Relaxed structures: Pm-3m RuAl(100) on Cmce LaOS(110)

10 cells of RuAl(100) on 2 of LaOS(110), with [010] along [001]; the film is strained by −0.6% and −2.9% in the plane and +1.9% along its normal. The learned potential PET-MAD placed the film on the substrate, for up to three pairs of terminations. DFT then relaxed up to 6 Å on each side of the interface, with the rest of the substrate held and the rest of the film rigid, and the same atoms of each slab alone.

The interface (40 Al, 28 La, 28 O, 40 Ru and 28 S atoms), relaxed in r2SCAN+rVV10:
164
Lattice="5.9226 0 0 0 14.46 0 0 0 43.2" pbc="T T F"
S 3.828 0.259 6.789
S 3.828 7.489 6.789
La 0.01 5.305 7.127
La 0.01 12.535 7.127
O 4.545 3.823 7.784
O 4.545 11.053 7.784
O 1.356 3.751 7.851
O 1.356 10.981 7.851
S 2.324 7.078 8.216
S 2.324 14.308 8.216
La 5.885 2.023 8.554
La 5.885 9.253 8.554
La 2.954 4.139 9.465
La 2.954 11.369 9.465
S 5.21 6.43 9.718
S 5.21 13.66 9.718
O 4.437 2.459 10.342
O 4.437 9.689 10.342
O 1.469 2.421 10.412
O 1.469 9.651 10.412
S 0.779 5.774 11.055
S 0.779 13.004 11.055
La 2.952 0.782 11.239
La 2.952 8.011 11.239
La 0 2.924 12.197
La 0 10.154 12.197
S 3.702 5.163 12.392
S 3.702 12.393 12.392
O 4.442 1.258 13.037
O 4.442 8.488 13.037
O 1.481 1.231 13.096
O 1.481 8.461 13.096
S 2.221 4.556 13.741
S 2.221 11.787 13.741
La 0 6.795 13.936
La 0 14.025 13.936
La 2.961 1.709 14.9
La 2.961 8.939 14.9
S 5.182 3.948 15.095
S 5.182 11.178 15.095
O 4.442 0.043 15.74
O 4.442 7.273 15.74
O 1.481 0.016 15.799
O 1.481 7.246 15.799
S 0.741 3.342 16.444
S 0.741 10.572 16.444
La 2.961 5.58 16.64
La 2.961 12.81 16.64
La 0 0.494 17.603
La 0 7.724 17.603
S 3.702 2.733 17.799
S 3.702 9.963 17.799
O 4.442 6.058 18.444
O 4.442 13.288 18.444
O 1.481 6.032 18.503
O 1.481 13.261 18.503
S 2.221 2.127 19.148
S 2.221 9.357 19.148
La 0 4.365 19.343
La 0 11.595 19.343
S 5.143 1.583 20.335
La 2.949 6.417 20.306
La 2.978 13.765 20.279
S 5.184 8.648 20.894
O 4.372 12.016 21.119
O 1.454 4.782 21.214
O 4.424 4.873 21.224
O 1.379 12.09 21.193
S 0.769 0.832 21.515
La 2.928 3.041 22.048
S 0.93 7.924 21.986
La 2.732 10.559 22.176
S 3.483 0.276 23.03
La 5.713 12.653 22.979
La 5.903 5.045 23.157
O 1.29 3.266 23.734
O 4.473 3.331 23.785
O 1.084 10.918 23.815
O 4.204 11.108 23.885
La 5.835 1.535 24.178
La 5.526 9.197 24.175
S 2.654 7.891 25.046
S 2.699 4.916 25.12
S 2.48 13.268 25.262
Ru 4.173 3.397 26.01
Ru 4.11 11.778 26.044
Ru 4.006 0.332 26.121
Ru 1.224 3.399 26.064
Ru 1.179 6.35 26.073
Ru 4.159 6.366 26.071
Ru 1.006 11.763 26.109
Ru 1.105 0.332 26.255
Ru 1.245 9.183 26.358
Ru 4.023 9.172 26.392
Al 2.658 1.933 27.527
Al 5.547 1.919 27.62
Al 5.609 4.745 27.572
Al 5.499 13.357 27.589
Al 2.656 4.785 27.681
Al 5.612 7.696 27.735
Al 2.625 13.381 27.742
Al 2.625 7.604 27.829
Al 2.608 10.643 27.82
Al 5.562 10.588 27.875
Ru 4.088 0.45 29.126
Ru 1.118 0.455 29.118
Ru 1.154 3.325 29.119
Ru 4.104 3.337 29.128
Ru 1.13 6.183 29.189
Ru 4.136 6.193 29.185
Ru 1.144 9.106 29.245
Ru 4.096 9.1 29.244
Ru 4.086 12.034 29.238
Ru 1.111 12.054 29.219
Al 2.618 1.883 30.667
Al 5.577 1.887 30.672
Al 5.586 4.742 30.698
Al 2.623 4.754 30.696
Al 2.62 7.638 30.712
Al 5.583 7.649 30.716
Al 2.61 10.571 30.721
Al 5.578 10.567 30.728
Al 2.609 13.492 30.708
Al 5.572 13.495 30.7
Ru 1.137 0.437 32.199
Ru 4.098 0.437 32.199
Ru 1.137 3.329 32.199
Ru 4.098 3.329 32.199
Ru 1.137 6.221 32.199
Ru 4.098 6.221 32.199
Ru 1.137 9.114 32.199
Ru 4.098 9.114 32.199
Ru 1.137 12.005 32.199
Ru 4.098 12.005 32.199
Al 2.618 1.883 33.677
Al 5.579 1.883 33.677
Al 2.618 4.775 33.677
Al 5.579 4.775 33.677
Al 2.618 7.667 33.677
Al 5.579 7.667 33.677
Al 2.618 10.559 33.677
Al 5.579 10.559 33.677
Al 2.618 13.451 33.677
Al 5.579 13.451 33.677
Ru 1.137 0.436 35.231
Ru 4.098 0.436 35.231
Ru 1.137 3.329 35.231
Ru 4.098 3.329 35.231
Ru 1.137 6.221 35.231
Ru 4.098 6.221 35.231
Ru 1.137 9.113 35.231
Ru 4.098 9.113 35.231
Ru 1.137 12.005 35.231
Ru 4.098 12.005 35.231
Al 2.618 1.886 36.545
Al 5.58 1.886 36.545
Al 2.618 4.778 36.545
Al 5.58 4.778 36.545
Al 2.618 7.67 36.545
Al 5.58 7.67 36.545
Al 2.618 10.562 36.545
Al 5.58 10.562 36.545
Al 2.618 13.454 36.545
Al 5.58 13.454 36.545

The strained slab of Pm-3m RuAl(100) alone (40 Al and 40 Ru atoms), relaxed in r2SCAN+rVV10:
80
Lattice="5.9226 0 0 0 14.46 0 0 0 24" pbc="T T F"
Ru 0.94 0.543 6.831
Ru 4.219 3.03 6.83
Ru 1.253 5.858 6.824
Ru 3.867 6.284 6.846
Ru 4.258 8.801 6.839
Ru 0.897 9.232 6.84
Ru 1.288 11.749 6.846
Ru 3.902 12.177 6.823
Ru 4.314 0.328 6.891
Ru 0.837 3.246 6.891
Al 2.578 1.787 8.333
Al 2.64 4.578 8.322
Al 5.444 4.735 8.348
Al 5.629 7.469 8.322
Al 2.475 7.632 8.308
Al 2.68 10.402 8.308
Al 5.449 10.565 8.322
Al 5.634 13.3 8.347
Al 2.514 13.455 8.323
Al 5.539 1.786 8.512
Ru 1.109 0.345 9.845
Ru 4.063 0.315 9.824
Ru 4.046 3.228 9.845
Ru 1.092 3.259 9.824
Ru 1.122 6.093 9.803
Ru 4.02 6.15 9.798
Ru 1.068 9.042 9.783
Ru 4.088 8.991 9.783
Ru 1.135 11.883 9.798
Ru 4.034 11.941 9.802
Al 2.578 1.787 11.339
Al 5.539 1.787 11.349
Al 5.526 4.696 11.33
Al 2.563 7.589 11.323
Al 5.549 7.56 11.323
Al 2.592 10.445 11.323
Al 5.528 10.474 11.323
Al 5.552 13.338 11.33
Al 2.583 4.683 11.351
Al 2.573 13.35 11.351
Ru 1.097 0.341 12.818
Ru 4.058 0.341 12.818
Ru 1.097 3.233 12.818
Ru 4.058 3.233 12.818
Ru 1.097 6.125 12.818
Ru 4.058 6.125 12.818
Ru 1.097 9.017 12.818
Ru 4.058 9.017 12.818
Ru 1.097 11.909 12.818
Ru 4.058 11.909 12.818
Al 2.578 1.787 14.296
Al 5.54 1.787 14.296
Al 2.578 4.678 14.296
Al 5.54 4.678 14.296
Al 2.578 7.571 14.296
Al 5.54 7.571 14.296
Al 2.578 10.463 14.296
Al 5.54 10.463 14.296
Al 2.578 13.355 14.296
Al 5.54 13.355 14.296
Ru 1.097 0.34 15.85
Ru 4.059 0.34 15.85
Ru 1.097 3.232 15.85
Ru 4.059 3.232 15.85
Ru 1.097 6.124 15.85
Ru 4.059 6.124 15.85
Ru 1.097 9.016 15.85
Ru 4.059 9.016 15.85
Ru 1.097 11.908 15.85
Ru 4.059 11.908 15.85
Al 2.578 1.789 17.164
Al 5.54 1.789 17.164
Al 2.578 4.681 17.164
Al 5.54 4.681 17.164
Al 2.578 7.573 17.164
Al 5.54 7.573 17.164
Al 2.578 10.465 17.164
Al 5.54 10.465 17.164
Al 2.578 13.357 17.164
Al 5.54 13.357 17.164
